Relaxed structures from a DFT study of Si on S's site in free-standing monolayer 2H-WS2

They can include metastable forms and reference structures, such as a clean host or a free molecule. Learned potentials proposed many of the starting structures, and made any amorphous part.

A slab (S71SiW36, charge +2), relaxed in r2SCAN+rVV10:
108
Lattice="19.0199 0 0 -9.5099 16.4717 0 0 0 19" pbc="T T F"
S -0.012 1.823 7.46
S 3.191 1.827 7.536
S 15.857 1.857 7.549
S -1.61 4.565 7.544
S 1.593 4.595 7.536
S -7.947 15.54 7.543
S 7.953 15.549 7.548
S 6.34 1.841 7.605
S 9.512 1.835 7.609
S 12.684 1.837 7.599
S 4.762 4.579 7.594
S 7.928 4.578 7.611
S 11.095 4.578 7.611
S 14.258 4.58 7.6
S -3.178 7.316 7.603
S -0.007 7.322 7.593
S 3.179 7.314 7.605
S 6.344 7.321 7.611
S 9.511 7.321 7.614
S 12.677 7.321 7.611
S -4.759 10.063 7.609
S -1.588 10.065 7.603
S 1.588 10.062 7.604
S 4.761 10.064 7.609
S 7.927 10.063 7.61
S 11.094 10.062 7.611
S -6.347 12.806 7.603
S -3.171 12.808 7.602
S 0.001 12.811 7.604
S 3.174 12.81 7.601
S 6.348 12.81 7.599
S 9.511 12.802 7.599
S -4.757 15.549 7.592
S -1.586 15.561 7.603
S 1.587 15.56 7.602
S 4.762 15.56 7.588
W 1.533 2.714 9.007
W 3.132 0.005 9.121
W 15.889 0.022 9.117
W 0.013 0.052 9.071
W -1.533 2.73 9.071
W -0.014 5.454 9.123
W 6.33 0.005 9.161
W 9.511 0.003 9.168
W 12.692 0.006 9.158
W 7.924 2.749 9.174
W 11.101 2.747 9.172
W 14.283 2.747 9.155
W 4.738 2.758 9.154
W 3.173 5.468 9.154
W 6.342 5.491 9.175
W 9.512 5.491 9.178
W 12.681 5.49 9.174
W 15.854 5.475 9.159
W -1.59 8.23 9.163
W 1.584 8.224 9.162
W 4.758 8.233 9.174
W 7.927 8.236 9.178
W 11.095 8.235 9.179
W 14.264 8.232 9.174
W -3.172 10.979 9.169
W 0.001 10.977 9.166
W 3.174 10.98 9.168
W 6.345 10.985 9.172
W 9.511 10.981 9.173
W 12.677 10.981 9.173
W -4.762 13.724 9.162
W -1.588 13.728 9.166
W 1.59 13.728 9.164
W 4.766 13.732 9.157
W 7.937 13.74 9.154
W 11.085 13.737 9.158
S 3.093 1.813 10.688
S 6.323 1.833 10.723
S 9.514 1.829 10.735
S 12.701 1.829 10.724
S 15.936 1.835 10.672
S -1.555 4.509 10.684
S 1.532 4.515 10.691
S 4.753 4.574 10.731
S 7.926 4.575 10.741
S 11.1 4.573 10.74
S 14.273 4.567 10.726
S -3.164 7.307 10.727
S -0.007 7.29 10.708
S 3.164 7.303 10.724
S 6.341 7.321 10.741
S 9.511 7.321 10.744
S 12.683 7.318 10.741
S -4.755 10.066 10.736
S -1.584 10.061 10.729
S 1.585 10.057 10.728
S 4.757 10.069 10.735
S 7.925 10.071 10.739
S 11.095 10.069 10.741
S -6.348 12.823 10.726
S -3.174 12.814 10.728
S 0.002 12.812 10.727
S 3.179 12.818 10.725
S 6.35 12.83 10.724
S 9.507 12.822 10.725
S -7.966 15.615 10.683
S -4.784 15.565 10.707
S -1.593 15.56 10.727
S 1.596 15.56 10.725
S 4.793 15.578 10.703
S 7.974 15.627 10.671
Si 0.931 2.364 11.54

A slab (S71SiW36, charge +2), relaxed in r2SCAN+rVV10:
108
Lattice="19.0199 0 0 -9.5099 16.4717 0 0 0 19" pbc="T T F"
S -0.006 1.833 7.501
S 3.178 1.844 7.598
S 6.338 1.842 7.639
S 9.508 1.835 7.639
S 12.678 1.837 7.626
S 15.845 1.856 7.566
S -1.61 4.567 7.566
S 1.596 4.556 7.582
S 4.762 4.573 7.636
S 7.925 4.578 7.643
S 11.091 4.578 7.638
S 14.255 4.581 7.623
S -3.177 7.318 7.627
S -0.001 7.314 7.62
S 3.174 7.311 7.632
S 6.342 7.319 7.643
S 9.509 7.321 7.644
S 12.675 7.322 7.638
S -4.761 10.064 7.639
S -1.588 10.064 7.63
S 1.588 10.062 7.631
S 4.76 10.063 7.64
S 7.927 10.064 7.643
S 11.093 10.064 7.643
S -6.351 12.807 7.639
S -3.176 12.811 7.636
S -0.001 12.812 7.633
S 3.174 12.81 7.63
S 6.35 12.812 7.632
S 9.515 12.806 7.637
S -7.933 15.542 7.598
S -4.756 15.557 7.633
S -1.588 15.561 7.636
S 1.585 15.56 7.63
S 4.76 15.56 7.619
S 7.947 15.556 7.582
W 15.889 0.025 9.15
W 0.018 0.077 9.102
W -1.561 2.731 9.087
W 1.527 2.691 9.102
W -0.002 5.444 9.15
W 3.146 0.013 9.166
W 6.334 0.007 9.2
W 9.511 0.003 9.198
W 12.687 0.007 9.187
W 7.925 2.749 9.207
W 11.099 2.748 9.2
W 14.279 2.749 9.181
W 4.746 2.751 9.197
W 3.157 5.467 9.188
W 6.34 5.491 9.208
W 9.51 5.491 9.208
W 12.68 5.49 9.199
W 15.854 5.476 9.181
W -1.588 8.225 9.187
W 1.584 8.224 9.188
W 4.753 8.229 9.204
W 7.925 8.236 9.209
W 11.095 8.235 9.208
W 14.264 8.23 9.2
W -3.172 10.978 9.199
W 0 10.976 9.193
W 3.172 10.98 9.197
W 6.345 10.985 9.204
W 9.51 10.98 9.208
W 12.676 10.979 9.208
W -4.764 13.727 9.2
W -1.589 13.728 9.197
W 1.589 13.728 9.193
W 4.765 13.733 9.188
W 7.938 13.749 9.188
W 11.086 13.731 9.197
S 15.928 1.838 10.699
S -1.553 4.503 10.699
S 1.539 4.5 10.711
S -0.004 7.279 10.732
S 4.789 15.58 10.732
S 7.967 15.633 10.711
S 3.108 1.814 10.767
S 6.333 1.833 10.763
S 9.516 1.83 10.765
S 12.699 1.831 10.751
S 4.744 4.577 10.761
S 7.925 4.576 10.773
S 11.1 4.573 10.767
S 14.274 4.57 10.75
S -3.161 7.304 10.751
S 3.157 7.301 10.756
S 6.336 7.321 10.771
S 9.51 7.32 10.773
S 12.684 7.317 10.768
S -4.752 10.061 10.766
S -1.582 10.055 10.755
S 1.583 10.055 10.755
S 4.754 10.066 10.764
S 7.922 10.069 10.771
S 11.094 10.065 10.773
S -6.346 12.816 10.763
S -3.173 12.812 10.761
S 0.002 12.81 10.756
S 3.178 12.818 10.755
S 6.35 12.832 10.756
S 9.502 12.82 10.761
S -7.942 15.618 10.767
S -4.774 15.567 10.752
S -1.587 15.558 10.761
S 1.596 15.559 10.755
Si 0.876 1.325 11.499

A slab (S71SiW36, charge +2), relaxed in r2SCAN+rVV10:
108
Lattice="19.0199 0 0 -9.5099 16.4717 0 0 0 19" pbc="T T F"
S 3.204 1.823 7.924
S 6.357 1.825 7.926
S 9.505 1.824 7.921
S 12.666 1.832 7.927
S 15.826 1.814 7.936
S -1.589 4.622 7.922
S 1.598 4.609 7.92
S 4.759 4.576 7.931
S 7.926 4.578 7.92
S 11.095 4.572 7.92
S 14.253 4.576 7.928
S -3.171 7.331 7.925
S -0.001 7.324 7.935
S 3.175 7.337 7.924
S 6.345 7.32 7.919
S 9.504 7.316 7.916
S 12.676 7.328 7.918
S -4.756 10.065 7.919
S -1.584 10.075 7.923
S 1.589 10.067 7.922
S 4.748 10.064 7.92
S 7.922 10.067 7.92
S 11.1 10.059 7.919
S -6.331 12.805 7.926
S -3.162 12.808 7.924
S -0.004 12.809 7.923
S 3.166 12.814 7.926
S 6.335 12.798 7.926
S 9.506 12.8 7.929
S -7.886 15.53 7.927
S 4.74 15.547 7.935
S 7.898 15.543 7.936
S -4.753 15.553 7.937
S -1.583 15.559 7.925
S 1.586 15.552 7.926
S -0.006 1.824 8.074
W 3.18 0.001 9.509
W 12.669 0.007 9.495
W 4.783 2.738 9.494
W 11.077 2.74 9.488
W 14.248 2.738 9.495
W 1.695 2.812 9.504
W 7.933 2.751 9.489
W 17.328 2.837 9.514
W 0.008 5.496 9.505
W 3.18 5.518 9.492
W 6.344 5.492 9.486
W 9.515 5.488 9.483
W 12.672 5.505 9.485
W 15.829 5.507 9.491
W -4.754 8.239 9.486
W 1.586 8.243 9.492
W 4.765 8.239 9.487
W 7.926 8.241 9.483
W 11.083 8.228 9.482
W -1.587 8.256 9.49
W -6.336 10.98 9.487
W -3.177 10.977 9.488
W 0.007 10.979 9.489
W 3.169 10.988 9.488
W 6.327 10.968 9.488
W 9.518 10.966 9.486
W -4.739 13.714 9.493
W -1.582 13.733 9.49
W 1.573 13.719 9.49
W 4.756 13.712 9.494
W 7.91 13.714 9.495
W 11.099 13.699 9.493
W 9.533 16.33 9.518
W -3.164 16.468 9.495
W 0.006 16.467 9.49
W 6.306 16.451 9.51
Si -0.009 1.821 10.861
S 11.092 4.576 11.049
S 9.504 7.317 11.049
S 12.673 7.33 11.049
S 7.923 10.062 11.05
S 11.1 10.054 11.05
S 3.219 1.832 11.078
S 6.364 1.828 11.06
S 9.505 1.826 11.056
S 12.658 1.835 11.059
S 15.805 1.823 11.074
S -1.603 4.637 11.081
S 1.612 4.62 11.078
S 4.769 4.583 11.054
S 7.929 4.582 11.052
S 14.242 4.584 11.053
S -3.175 7.338 11.053
S -0.001 7.336 11.057
S 3.18 7.343 11.057
S 6.348 7.321 11.051
S -4.758 10.063 11.053
S -1.584 10.077 11.054
S 1.589 10.07 11.056
S 4.75 10.062 11.055
S -6.328 12.796 11.055
S -3.159 12.805 11.055
S -0.005 12.807 11.055
S 3.162 12.81 11.056
S 6.333 12.789 11.059
S 9.506 12.785 11.055
S -7.881 15.508 11.084
S -4.741 15.546 11.061
S 1.581 15.55 11.056
S 4.727 15.539 11.064
S 7.893 15.518 11.077
S -1.58 15.557 11.058

A slab (S71SiW36, charge +2, net moment 2 μB), relaxed in r2SCAN+rVV10:
108
Lattice="19.0199 0 0 -9.5099 16.4717 0 0 0 19" pbc="T T F"
S 3.203 1.814 7.928
S 6.352 1.827 7.927
S 9.509 1.826 7.921
S 12.667 1.827 7.929
S 15.816 1.814 7.932
S -1.589 4.61 7.933
S 1.587 4.61 7.929
S 4.761 4.579 7.93
S 7.928 4.574 7.92
S 11.091 4.574 7.922
S 14.257 4.579 7.934
S -3.176 7.331 7.93
S -0.001 7.328 7.939
S 3.174 7.332 7.927
S 6.341 7.323 7.92
S 9.509 7.32 7.916
S 12.678 7.323 7.923
S -4.754 10.067 7.921
S -1.585 10.069 7.927
S 1.583 10.068 7.926
S 4.751 10.067 7.92
S 7.923 10.062 7.921
S 11.096 10.062 7.921
S -6.333 12.8 7.927
S -3.167 12.809 7.926
S -0.001 12.81 7.924
S 3.166 12.809 7.926
S 6.331 12.8 7.927
S 9.509 12.802 7.931
S -7.897 15.534 7.928
S 7.895 15.535 7.929
S -4.75 15.552 7.937
S -1.583 15.553 7.925
S 1.582 15.553 7.926
S 4.747 15.552 7.939
S -0.002 1.83 8.074
W 9.51 0 9.491
W 12.666 -0.001 9.496
W 4.778 2.744 9.495
W 7.933 2.744 9.489
W 11.084 2.742 9.49
W 14.242 2.744 9.498
W 1.704 2.811 9.514
W 17.316 2.812 9.519
W -3.181 5.509 9.498
W 0.001 5.509 9.512
W 3.178 5.51 9.495
W 6.349 5.494 9.487
W 9.51 5.495 9.485
W 12.668 5.496 9.489
W -4.759 8.245 9.491
W -1.592 8.246 9.497
W 1.59 8.244 9.496
W 4.76 8.245 9.489
W 7.926 8.233 9.484
W 11.09 8.232 9.485
W -6.336 10.973 9.49
W -3.171 10.979 9.491
W 0.001 10.985 9.492
W 3.168 10.981 9.491
W 6.333 10.97 9.489
W 9.511 10.969 9.488
W -7.914 13.705 9.496
W -4.748 13.716 9.495
W -1.583 13.724 9.491
W 1.58 13.722 9.492
W 4.749 13.715 9.496
W 7.911 13.707 9.496
W 9.511 16.334 9.514
W -6.327 16.463 9.51
W -3.159 16.468 9.495
W 6.323 16.459 9.512
Si 0.002 1.829 10.864
S 3.224 1.822 11.082
S 6.36 1.829 11.059
S 9.508 1.828 11.058
S 12.657 1.829 11.061
S 15.795 1.82 11.084
S -1.605 4.625 11.083
S 1.606 4.623 11.082
S 4.773 4.586 11.056
S 7.931 4.577 11.052
S 11.086 4.577 11.053
S 14.244 4.586 11.059
S -3.181 7.339 11.062
S 0 7.344 11.065
S 3.181 7.338 11.06
S 6.345 7.323 11.052
S 9.508 7.32 11.052
S 12.673 7.325 11.053
S -4.755 10.067 11.059
S -1.585 10.074 11.059
S 1.585 10.073 11.059
S 4.753 10.065 11.058
S 7.923 10.058 11.052
S 11.095 10.058 11.053
S -6.33 12.793 11.06
S -3.164 12.807 11.059
S -0.001 12.811 11.059
S 3.163 12.806 11.059
S 6.329 12.791 11.06
S 9.509 12.788 11.056
S -7.892 15.513 11.083
S -4.737 15.545 11.064
S 4.734 15.543 11.065
S 7.893 15.513 11.083
S -1.58 15.552 11.058
S 1.577 15.551 11.059

A slab (S71SiW36, net moment 2 μB), relaxed in r2SCAN+rVV10:
108
Lattice="19.0199 0 0 -9.5099 16.4717 0 0 0 19" pbc="T T F"
S 0.008 1.826 7.929
S 3.177 1.821 7.916
S 6.343 1.828 7.919
S 9.511 1.829 7.918
S 12.678 1.829 7.913
S 15.841 1.825 7.893
S -1.585 4.586 7.893
S 1.59 4.609 7.885
S 4.762 4.575 7.91
S 7.929 4.573 7.914
S 11.099 4.573 7.916
S 14.268 4.573 7.917
S -3.17 7.323 7.913
S -0.002 7.33 7.91
S 3.174 7.332 7.905
S 6.344 7.321 7.908
S 9.515 7.318 7.913
S 12.683 7.318 7.916
S -4.754 10.066 7.918
S -1.588 10.07 7.914
S 1.582 10.072 7.907
S 4.754 10.066 7.906
S 7.927 10.062 7.908
S 11.099 10.063 7.914
S -6.337 12.81 7.918
S -3.172 12.814 7.921
S -0.005 12.814 7.915
S 3.163 12.811 7.907
S 6.332 12.802 7.904
S 9.514 12.805 7.91
S 7.898 15.535 7.885
S -7.914 15.554 7.916
S -4.755 15.557 7.926
S -1.588 15.557 7.921
S 1.58 15.557 7.914
S 4.746 15.554 7.909
W 17.425 2.751 9.444
W 6.34 0.001 9.486
W 9.509 -0.001 9.481
W 12.675 0 9.475
W 4.76 2.748 9.477
W 7.927 2.745 9.481
W 11.097 2.744 9.48
W 14.267 2.738 9.474
W 1.595 2.797 9.467
W -3.162 5.492 9.474
W 0.016 5.491 9.465
W 3.175 5.501 9.465
W 6.344 5.493 9.473
W 9.513 5.489 9.477
W 12.683 5.489 9.478
W -4.753 8.234 9.48
W -1.587 8.24 9.475
W 1.587 8.244 9.469
W 4.758 8.239 9.47
W 7.927 8.234 9.472
W 11.098 8.233 9.477
W -6.339 10.979 9.48
W -3.17 10.982 9.481
W -0.001 10.983 9.476
W 3.168 10.982 9.471
W 6.339 10.977 9.469
W 9.509 10.976 9.473
W -4.756 13.725 9.486
W -1.586 13.727 9.482
W 1.583 13.726 9.476
W 4.749 13.72 9.469
W 7.918 13.716 9.464
W 11.095 13.72 9.477
W 9.47 16.437 9.467
W -6.337 16.47 9.486
W 6.347 16.457 9.465
S 3.164 1.842 11.039
S 6.34 1.834 11.046
S 9.512 1.83 11.044
S 12.684 1.827 11.04
S 15.871 1.818 11.024
S -1.565 4.563 11.025
S 1.591 4.603 11.043
S 4.758 4.583 11.034
S 7.926 4.578 11.04
S 11.098 4.575 11.041
S 14.272 4.571 11.036
S -3.165 7.319 11.04
S 0.003 7.322 11.03
S 3.172 7.328 11.031
S 6.341 7.323 11.035
S 9.511 7.32 11.038
S 12.682 7.318 11.041
S -4.754 10.064 11.044
S -1.583 10.067 11.041
S 1.586 10.068 11.036
S 4.755 10.066 11.033
S 7.923 10.063 11.035
S 11.093 10.063 11.039
S -6.344 12.809 11.045
S -3.17 12.811 11.047
S 0.001 12.81 11.041
S 3.168 12.81 11.036
S 6.335 12.805 11.031
S 9.505 12.805 11.034
S 7.904 15.537 11.043
S -7.938 15.555 11.038
S -4.755 15.556 11.049
S -1.584 15.556 11.047
S 1.585 15.555 11.041
S 4.755 15.553 11.03
Si 0.065 1.792 11.115

A slab (S71SiW36), relaxed in r2SCAN+rVV10:
108
Lattice="19.0199 0 0 -9.5099 16.4717 0 0 0 19" pbc="T T F"
S 3.204 1.813 7.932
S 6.354 1.825 7.929
S 9.51 1.827 7.927
S 12.666 1.825 7.927
S 15.816 1.813 7.93
S -1.587 4.613 7.93
S 1.588 4.612 7.931
S 4.758 4.576 7.934
S 7.927 4.575 7.925
S 11.093 4.575 7.924
S 14.262 4.577 7.932
S -3.173 7.335 7.927
S 0 7.329 7.939
S 3.174 7.335 7.928
S 6.341 7.321 7.925
S 9.51 7.32 7.924
S 12.679 7.322 7.924
S -4.753 10.067 7.927
S -1.584 10.07 7.928
S 1.584 10.07 7.928
S 4.753 10.067 7.927
S 7.925 10.064 7.925
S 11.096 10.064 7.925
S -6.329 12.801 7.928
S -3.166 12.809 7.928
S 0 12.811 7.928
S 3.166 12.809 7.928
S 6.329 12.801 7.928
S 9.51 12.807 7.934
S -7.893 15.535 7.932
S 7.894 15.535 7.931
S -4.747 15.552 7.94
S -1.582 15.553 7.929
S 1.581 15.553 7.928
S 4.747 15.551 7.939
S 0.001 1.829 8.054
W 4.781 2.739 9.494
W 7.931 2.745 9.491
W 11.089 2.745 9.49
W 14.239 2.739 9.493
W 1.691 2.806 9.511
W 17.329 2.806 9.509
W -3.177 5.515 9.492
W 0 5.508 9.508
W 3.178 5.516 9.494
W 6.346 5.494 9.49
W 9.51 5.491 9.487
W 12.674 5.494 9.488
W -4.758 8.241 9.49
W -1.589 8.247 9.495
W 1.59 8.247 9.495
W 4.759 8.241 9.491
W 7.926 8.235 9.487
W 11.095 8.235 9.487
W -6.337 10.975 9.491
W -3.168 10.982 9.492
W 0 10.983 9.492
W 3.168 10.982 9.492
W 6.337 10.975 9.49
W 9.51 10.973 9.489
W -7.906 13.707 9.494
W -4.747 13.716 9.496
W -1.583 13.725 9.493
W 1.583 13.725 9.492
W 4.747 13.716 9.495
W 7.907 13.706 9.494
W 9.51 16.349 9.511
W -6.324 16.462 9.509
W -3.157 16.469 9.496
W 0 16.469 9.492
W 3.158 16.469 9.495
W 6.324 16.462 9.508
Si 0 1.83 10.863
S 9.51 7.32 11.049
S 3.22 1.823 11.076
S 6.36 1.827 11.06
S 9.51 1.829 11.055
S 12.661 1.828 11.059
S 15.8 1.823 11.075
S -1.604 4.622 11.075
S 1.604 4.622 11.076
S 4.768 4.582 11.053
S 7.93 4.578 11.053
S 11.091 4.578 11.052
S 14.253 4.582 11.051
S -3.178 7.338 11.059
S 0 7.342 11.06
S 3.178 7.339 11.06
S 6.345 7.323 11.052
S 12.676 7.322 11.052
S -4.754 10.065 11.055
S -1.585 10.073 11.058
S 1.585 10.073 11.058
S 4.754 10.066 11.055
S 7.925 10.061 11.052
S 11.095 10.06 11.052
S -6.328 12.795 11.06
S -3.163 12.807 11.058
S 0 12.811 11.056
S 3.164 12.807 11.058
S 6.328 12.795 11.059
S 9.51 12.796 11.053
S -7.894 15.516 11.076
S -4.735 15.545 11.061
S 4.736 15.545 11.06
S 7.894 15.516 11.075
S -1.578 15.552 11.059
S 1.579 15.552 11.058

A slab (S71SiW36, net moment 2 μB), relaxed in r2SCAN+rVV10:
108
Lattice="19.0199 0 0 -9.5099 16.4717 0 0 0 19" pbc="T T F"
S 0.001 1.83 7.7
S 3.177 1.833 7.742
S 15.845 1.834 7.742
S -1.591 4.579 7.742
S 1.591 4.578 7.742
S -7.925 15.549 7.742
S 7.925 15.55 7.742
S 6.343 1.831 7.779
S 9.51 1.831 7.786
S 12.678 1.831 7.778
S 4.759 4.577 7.777
S 7.927 4.575 7.787
S 11.094 4.576 7.786
S 14.262 4.577 7.776
S -3.172 7.322 7.778
S 0 7.324 7.773
S 3.173 7.322 7.778
S 6.341 7.321 7.787
S 9.51 7.32 7.79
S 12.679 7.321 7.787
S -4.756 10.065 7.786
S -1.585 10.067 7.782
S 1.586 10.067 7.782
S 4.756 10.065 7.786
S 7.925 10.065 7.786
S 11.095 10.065 7.787
S -6.339 12.808 7.778
S -3.169 12.81 7.783
S 0 12.811 7.785
S 3.17 12.81 7.782
S 6.34 12.808 7.778
S 9.511 12.807 7.776
S -4.751 15.554 7.774
S -1.583 15.556 7.783
S 1.584 15.556 7.782
S 4.753 15.555 7.773
W 0.001 0.038 9.277
W 3.153 0.01 9.314
W 6.338 0.002 9.34
W 9.51 0 9.347
W 12.683 0.001 9.34
W 15.868 0.01 9.313
W -1.551 2.726 9.278
W 1.552 2.725 9.277
W 4.746 2.743 9.331
W 7.923 2.744 9.348
W 11.098 2.745 9.347
W 14.274 2.744 9.331
W -3.164 5.484 9.331
W 0 5.47 9.314
W 3.164 5.483 9.331
W 6.339 5.489 9.347
W 12.682 5.489 9.346
W -4.753 8.233 9.348
W -1.585 8.232 9.34
W 1.586 8.232 9.34
W 4.754 8.233 9.348
W -6.341 10.983 9.348
W -3.169 10.981 9.347
W 0.001 10.979 9.346
W 3.17 10.981 9.347
W 6.341 10.983 9.347
W 9.51 10.983 9.346
W -7.928 13.735 9.331
W -4.757 13.727 9.34
W -1.586 13.727 9.346
W 1.587 13.727 9.346
W 4.758 13.727 9.34
W 7.929 13.735 9.331
W 9.51 5.489 9.351
W 7.925 8.236 9.351
W 11.096 8.236 9.351
S 3.122 1.83 10.873
S 6.326 1.829 10.903
S 9.511 1.83 10.91
S 12.695 1.829 10.902
S 15.899 1.831 10.873
S -1.562 4.533 10.873
S 1.562 4.532 10.873
S 4.744 4.568 10.899
S 7.922 4.573 10.912
S 11.099 4.573 10.911
S 14.277 4.569 10.898
S -3.162 7.309 10.903
S 0 7.298 10.891
S 3.163 7.308 10.903
S 6.337 7.318 10.912
S 9.51 7.32 10.914
S 12.684 7.318 10.912
S -4.754 10.066 10.91
S -1.583 10.061 10.907
S 1.585 10.06 10.907
S 4.755 10.066 10.91
S 7.925 10.07 10.911
S 11.095 10.07 10.912
S -6.346 12.824 10.903
S -3.174 12.814 10.908
S 0.001 12.811 10.909
S 3.175 12.815 10.907
S 6.347 12.824 10.902
S 9.511 12.824 10.898
S -7.95 15.599 10.873
S -4.774 15.568 10.891
S -1.589 15.558 10.908
S 1.591 15.558 10.907
S 4.775 15.567 10.89
S 7.95 15.598 10.872
Si 0.004 1.828 11.3

A slab (S71SiW36, charge +1, net moment 3 μB), relaxed in r2SCAN+rVV10:
108
Lattice="19.0199 0 0 -9.5099 16.4717 0 0 0 19" pbc="T T F"
S 0.001 1.83 7.884
S 3.185 1.827 7.875
S 6.346 1.829 7.892
S 9.51 1.829 7.893
S 12.675 1.829 7.89
S 15.836 1.827 7.873
S -1.589 4.588 7.874
S 1.59 4.59 7.873
S 4.76 4.577 7.891
S 7.927 4.575 7.89
S 11.094 4.575 7.89
S 14.261 4.578 7.89
S -3.172 7.325 7.89
S 0 7.324 7.893
S 3.173 7.326 7.89
S 6.342 7.321 7.89
S 9.51 7.32 7.89
S 12.68 7.322 7.89
S -4.755 10.066 7.893
S -1.585 10.067 7.891
S 1.585 10.067 7.89
S 4.755 10.066 7.891
S 7.925 10.064 7.889
S 11.096 10.064 7.89
S -6.336 12.807 7.891
S -3.169 12.81 7.892
S -0.001 12.811 7.894
S 3.168 12.81 7.89
S 6.336 12.806 7.889
S 9.511 12.805 7.89
S -7.915 15.545 7.875
S 7.915 15.544 7.872
S -4.752 15.555 7.896
S -1.584 15.556 7.892
S 1.583 15.555 7.891
S 4.752 15.554 7.892
W 3.164 0.004 9.449
W 15.856 0.001 9.446
W 17.427 2.748 9.43
W 1.593 2.752 9.431
W 0.002 5.485 9.447
W 9.507 16.461 9.43
W 6.344 0.001 9.457
W 9.51 -0.001 9.456
W 12.676 0 9.454
W 4.759 2.746 9.452
W 7.926 2.746 9.456
W 11.094 2.745 9.455
W 14.262 2.745 9.451
W -3.172 5.493 9.451
W 3.173 5.494 9.451
W 6.345 5.492 9.453
W 9.511 5.49 9.454
W 12.677 5.492 9.453
W -4.755 8.236 9.456
W -1.588 8.239 9.455
W 1.588 8.239 9.454
W 4.757 8.236 9.455
W 7.926 8.235 9.454
W 11.095 8.235 9.454
W -6.34 10.98 9.456
W -3.169 10.981 9.456
W 0 10.98 9.456
W 3.169 10.981 9.455
W 6.34 10.979 9.454
W 9.51 10.976 9.453
W -7.923 13.722 9.452
W -4.753 13.722 9.457
W -1.586 13.727 9.457
W 1.586 13.726 9.456
W 4.754 13.721 9.454
W 7.923 13.722 9.45
S 3.167 1.83 11.012
S 6.342 1.83 11.02
S 9.511 1.83 11.02
S 12.679 1.829 11.018
S 15.854 1.827 11.009
S -1.581 4.572 11.009
S 1.583 4.575 11.011
S 4.759 4.578 11.015
S 7.927 4.577 11.019
S 11.095 4.576 11.018
S 14.262 4.577 11.015
S -3.17 7.321 11.019
S 0 7.316 11.013
S 3.171 7.323 11.018
S 6.342 7.321 11.018
S 9.51 7.32 11.018
S 12.679 7.321 11.019
S -4.755 10.065 11.02
S -1.584 10.066 11.021
S 1.585 10.066 11.02
S 4.755 10.066 11.018
S 7.925 10.065 11.018
S 11.095 10.064 11.019
S -6.339 12.81 11.019
S -3.169 12.811 11.022
S 0 12.811 11.019
S 3.17 12.811 11.02
S 6.339 12.809 11.017
S 9.509 12.807 11.015
S -7.927 15.56 11.011
S -4.76 15.559 11.015
S -1.584 15.556 11.022
S 1.585 15.555 11.02
S 4.759 15.558 11.012
S 7.924 15.558 11.009
Si 0.007 1.827 11.128

A slab (S71SiW36, charge +1, net moment 1 μB), relaxed in r2SCAN+rVV10:
108
Lattice="19.0199 0 0 -9.5099 16.4717 0 0 0 19" pbc="T T F"
S -0.012 1.821 7.933
S 3.179 1.831 7.899
S 6.345 1.829 7.919
S 9.508 1.829 7.925
S 12.678 1.83 7.928
S 15.852 1.822 7.935
S -1.594 4.614 7.88
S 1.593 4.587 7.894
S 4.753 4.573 7.925
S 7.921 4.575 7.922
S 11.091 4.571 7.92
S 14.254 4.574 7.915
S -3.173 7.333 7.907
S 0.004 7.33 7.913
S 3.173 7.326 7.917
S 6.339 7.317 7.921
S 9.503 7.315 7.917
S 12.674 7.322 7.909
S -4.753 10.066 7.906
S -1.579 10.076 7.907
S 1.593 10.071 7.917
S 4.754 10.064 7.924
S 7.919 10.063 7.919
S 11.094 10.059 7.909
S -6.331 12.802 7.907
S -3.159 12.812 7.908
S 0.006 12.815 7.92
S 3.174 12.817 7.929
S 6.339 12.808 7.927
S 9.504 12.8 7.913
S -7.895 15.53 7.884
S -4.746 15.556 7.915
S -1.577 15.561 7.919
S 1.592 15.558 7.93
S 4.753 15.555 7.936
S 7.916 15.559 7.934
W 1.581 2.752 9.44
W 6.345 0.001 9.481
W 9.514 0 9.489
W 12.682 0.006 9.497
W 4.755 2.737 9.483
W 7.923 2.746 9.489
W 11.09 2.744 9.489
W -1.58 2.825 9.476
W 14.262 2.75 9.488
W -0.014 5.482 9.464
W 3.163 5.495 9.481
W 6.337 5.489 9.486
W 9.508 5.488 9.484
W 12.675 5.498 9.478
W 15.841 5.499 9.467
W -4.758 8.239 9.47
W 1.589 8.242 9.479
W 4.756 8.233 9.487
W 7.923 8.234 9.483
W 11.09 8.232 9.475
W -1.587 8.25 9.47
W -6.338 10.976 9.47
W -3.168 10.982 9.472
W 0.004 10.981 9.479
W 3.172 10.984 9.488
W 6.337 10.976 9.488
W 9.514 10.971 9.477
W -4.743 13.718 9.472
W -1.582 13.729 9.48
W 1.585 13.726 9.49
W 4.761 13.724 9.496
W 7.928 13.718 9.487
W 11.097 13.712 9.467
W -9.447 16.432 9.48
W -6.353 16.459 9.467
W 6.328 16.461 9.501
S 3.145 1.82 11.026
S 15.863 1.847 11.041
S 1.564 4.565 11.028
S 4.748 4.571 11.045
S 11.095 4.579 11.047
S 14.259 4.588 11.041
S -3.171 7.332 11.03
S -0.004 7.319 11.029
S 3.165 7.323 11.048
S 6.341 7.318 11.05
S 9.509 7.319 11.045
S 12.679 7.327 11.039
S -4.754 10.066 11.035
S -1.585 10.07 11.04
S 1.584 10.067 11.047
S 7.928 10.063 11.045
S 11.1 10.061 11.039
S -6.332 12.803 11.031
S -3.166 12.808 11.04
S -0.003 12.808 11.047
S 9.518 12.797 11.04
S -4.758 15.553 11.033
S -1.585 15.555 11.048
S 7.942 15.552 11.045
Si -0.066 1.782 11.12
S 6.339 1.825 11.05
S 9.506 1.83 11.054
S 12.679 1.839 11.057
S -1.591 4.619 11.053
S 7.922 4.577 11.05
S 4.754 10.062 11.052
S 3.17 12.811 11.055
S 6.347 12.804 11.055
S -7.892 15.525 11.054
S 1.585 15.556 11.056
S 4.75 15.553 11.064
